Relaxed structures from a DFT study of an O vacancy holding one H in amorphous Ga-Zn oxide (Ga:Zn = 1:2)

They can include metastable forms and reference structures, such as a clean host or a free molecule. Learned potentials proposed many of the starting structures, and made any amorphous part.

A periodic cell (Ga24HO83Zn48, charge +1), relaxed in HSE06:
156
Lattice="12.448 0 0 0 12.448 0 0 0 12.448" pbc="T T T"
Ga 11.763 4.422 0.029
O 6.515 0.058 0.148
Zn 8.911 2.77 0.095
Zn 12.264 10.534 0.108
Zn 6.115 10.573 0.121
Ga 9.04 5.865 0.247
O 10.873 6.008 0.244
Ga 8.371 12.259 0.227
Zn 6.547 4.454 0.258
Zn 9.366 9.049 0.265
O 11.355 12.228 0.29
Zn 4.826 7.375 0.479
O 2.88 7.376 0.635
O 2.974 0.029 0.789
O 10.764 3.082 0.822
Zn 11.966 7.507 0.779
Ga 2.429 1.758 0.91
O 0.921 4.751 0.94
Zn 11.935 1.513 1.028
O 7.121 2.743 0.97
O 4.025 2.662 1.114
O 6.103 6.109 1.222
O 5.703 9.048 1.209
Zn 5.618 1.417 1.276
Zn 7.228 7.749 1.501
Zn 2.151 10.898 1.578
O 8.985 12.045 1.892
O 8.675 5.284 1.969
O 8.758 8.691 2.064
O 0.279 10.866 2.134
O 1.187 2.142 2.267
Zn 10.82 11.635 2.323
O 0.488 8.044 2.355
Zn 10.108 4.161 2.623
Ga 1.056 4.011 2.781
Zn 7.379 2.6 2.931
Zn 6.95 5.428 2.933
Zn 2.358 7.524 2.855
Ga 4.95 9.583 2.863
O 3.456 10.617 2.896
Zn 4.211 3.433 3.025
O 6.371 0.914 3.058
O 11.857 4.636 3.236
O 2.697 4.704 3.203
Zn 7.616 11.867 3.209
O 11.431 0.867 3.26
O 4.229 7.887 3.302
O 9.183 2.676 3.402
Ga 0.025 9.537 3.368
O 6.377 10.463 3.557
O 6.028 3.871 3.675
O 10.694 10.013 3.681
Ga 9.344 8.612 3.758
Ga 0.64 1.325 3.889
Zn 3.371 12.171 4.002
O 3.849 1.806 4.146
O 7.003 6.86 4.224
Zn 11.847 6.231 4.316
O 10.134 7.079 4.306
Ga 10.043 1.448 4.365
O 1.378 6.921 4.592
O 1.564 0.023 4.677
O 0.967 2.93 4.731
Zn 5.576 1.02 4.825
Ga 5.308 7.318 4.766
O 9.063 12.38 4.824
Zn 2.583 5.464 4.998
O 0.791 9.681 5.037
O 8.487 9.301 5.25
Zn 8.626 6.267 5.319
Zn 6.684 10.101 5.421
Zn 9.918 10.714 5.432
Zn 2.737 2.498 5.527
Zn 6.62 3.743 5.582
O 4.399 5.972 5.577
O 4.548 11.901 5.553
O 8.369 4.433 5.742
O 5.291 8.831 5.757
O 10.783 2.194 5.893
Zn 12.05 3.723 5.888
Ga 1.06 8.115 5.949
O 6.83 1.727 6.129
Zn 0.879 11.38 6.105
O 11.913 5.56 6.17
Zn 8.205 0.397 6.555
O 2.679 4.264 6.6
Zn 3.915 9.588 6.77
Zn 9.3 3.263 6.885
O 2.54 8.097 7.039
H 12.316 8.153 7.029
O 7.29 11.171 6.966
Ga 3.557 12.398 6.979
Ga 4.298 5.041 7.145
O 9.149 7.062 7.097
O 10.313 9.945 7.125
O 2.637 1.497 7.229
Zn 11.127 6.954 7.158
O 5.606 3.861 7.279
Zn 8.64 8.962 7.323
O 2.464 10.913 7.271
O 12.031 12.14 7.395
Ga 11.37 1.411 7.825
O 9.447 1.318 7.87
Zn 5.986 2.088 7.892
O 12.264 3.122 7.858
Zn 1.749 3.238 7.934
O 4.912 0.4 8.246
Ga 6.072 11.344 8.305
O 4.961 9.922 8.431
Ga 11.247 10.756 8.421
O 9.518 4.236 8.56
Ga 9.064 6.024 8.609
Ga 2.917 7.463 8.633
O 3.937 6.033 8.669
Zn 11.342 4.493 9.116
Zn 1.73 10.496 9.134
O 10.886 6.601 9.176
Zn 3.194 1.17 9.29
O 8.052 9.004 9.258
O 12.441 9.647 9.295
O 7.451 5.987 9.39
Zn 8.586 1.121 9.54
O 6.998 2.224 9.566
O 11.813 1.323 9.724
O 2.258 2.817 9.73
O 10.07 11.352 9.744
O 7.182 11.897 9.707
Zn 7.361 4.118 9.982
O 2.709 8.631 9.978
O 2.312 12.046 10.032
Ga 8.442 10.558 10.07
Zn 4.716 9.252 10.175
Zn 11.694 8.037 10.292
Zn 7.285 7.585 10.439
Ga 0.638 2.421 10.493
Zn 4.772 5.806 10.453
Zn 6.137 0.905 10.781
O 12.223 4.06 10.75
Zn 10.878 0.242 10.962
O 4.26 1.27 11.04
O 5.644 4.204 11.015
O 5.35 7.607 10.979
Zn 3.966 3.237 11.379
O 3.188 5.036 11.373
O 4.601 10.67 11.425
O 9.058 1.064 11.491
O 0.791 7.15 11.546
Ga 3.377 12.006 11.502
O 8.469 4.452 11.662
Ga 2.071 8.482 11.756
O 8.23 10.5 11.934
O 8.295 7.458 12.134
O 11.188 8.959 12.08
O 1.018 1.879 12.186
O 1.707 10.15 12.24
Ga 1.965 5.82 12.348
